Crystal record: MgCa2F6 (P-31m)

This crystal was derived from MgZn2F6 (P-31m; itself a constructed crystal) by replacing Zn by Ca.

How was it computed?
The geometry is from r2SCAN (our DFT code, 500 eV cutoff) under symmetry constraints. Single-point runs followed with the hybrid HSE06 (VASP). Values from PBEsol (our DFT code) follow a separate relaxation.

Computing times, on virtual CPUs of a shared AMD EPYC server
Method | k-points | One run
r2SCAN (our DFT code) | 6×6×6 | 21 s on 1 CPU
PBEsol (our DFT code) | 6×6×6 | 16 s on 1 CPU
rMS-RPBEl (VASP) | 6×6×6 | not given
r2SCAN+rVV10 (our DFT code) | 6×6×6 | 14 s on 1 CPU
HSE06 (VASP) | 3×3×3 | not given
DD-RSH-CAM (VASP) | 3×3×3 | not given
RPA@r2SCAN (VASP) | n/a | not given
HSE06+BSE (VASP) | 5×5×5 | not given
One run is the wall time to compute the 9-atom cell from scratch, at fixed geometry with those k-points, plus any analysis of its bands, orbitals and charges, which differs between methods. One run of DD-RSH-CAM (VASP) leaves out the run for its permittivity. The time of a method with +BSE in its name includes its semilocal bands and screening, but not the run whose gap it borrows. The RPA's time for a cell covers about twenty starts of its program, on the primitive cell and several k-meshes, which count as one run.

Where are the atoms?
data_MgCa2F6
_symmetry_space_group_name_H-M 'P-31m'
_symmetry_Int_Tables_number 162
_cell_length_a 5.623
_cell_length_b 5.623
_cell_length_c 4.406
_cell_angle_alpha 90
_cell_angle_beta 90
_cell_angle_gamma 120
loop_
_atom_site_label
_atom_site_fract_x
_atom_site_fract_y
_atom_site_fract_z
F1 0 0.3071 0.2437
Mg1 0 0 0
Ca1 0.3333 0.6667 0.5

Ca has 6 F at 2.26 Å; Mg has 6 F at 2.03 Å.

What does the calculation predict?
Band gap (eV): r2SCAN gives 7.66, HSE06 gives 9.05, PBEsol gives 6.78
Formation energy (eV/atom): r2SCAN gives −3.968, PBEsol gives −3.692
Volume per atom (Å³): r2SCAN gives 13.41, PBEsol gives 13.38
Mean static permittivity: r2SCAN gives 6.6, PBEsol gives 7.1
Bulk modulus (GPa): PBEsol gives 77
Harmonic-mean electron mass (m_e): r2SCAN gives 0.573, PBEsol gives 0.556

In r2SCAN the gap is direct; the valence edge is mainly F p; the conduction edge is mainly Ca s and F s. The hybrid DD-RSH-CAM in the program VASP disagrees on the band gap, giving 13.45 eV. rMS-RPBEl in the program VASP disagrees on the volume per atom, giving 14.44 Å³. Excitons were added by the Bethe-Salpeter equation (HSE06+BSE, in VASP), on PBEsol bands moved rigidly to the gap of HSE06. In tests, such excitons' binding energies lay up to 35% above those of published calculations. The ions are held still. In a polar crystal their screening weakens the real binding, at times severalfold if it is well under 1 eV. The equation's k-mesh and limited bands can put its refractive index 5% off, or 10% near the absorption edge. HSE06's gap is often 1 to 3 eV too narrow in a wide-gap crystal, and about 1 eV in a thin film, which puts the excitons too low by as much, and an index up to 15% too high. In HSE06+BSE, the lowest direct exciton's binding energy is 1.36 eV, the lowest bright exciton's energy is 7.68 eV and the mean refractive index at 589 nm is 1.48. The binding energy counts from the smallest direct gap, and that exciton is bright.

What is known of its stability?
At 0 K, r2SCAN finds it unstable, with imaginary vibration at the zone centre (down to 76i cm⁻¹). The RPA's numerical error is about 5 meV per atom in a crystal with a clear gap and 15 in one without, or at times three times that, so it doesn't resolve smaller differences. In RPA@r2SCAN (VASP), at the r2SCAN geometry, this crystal's formation energy from the elements is −3.929 eV/atom.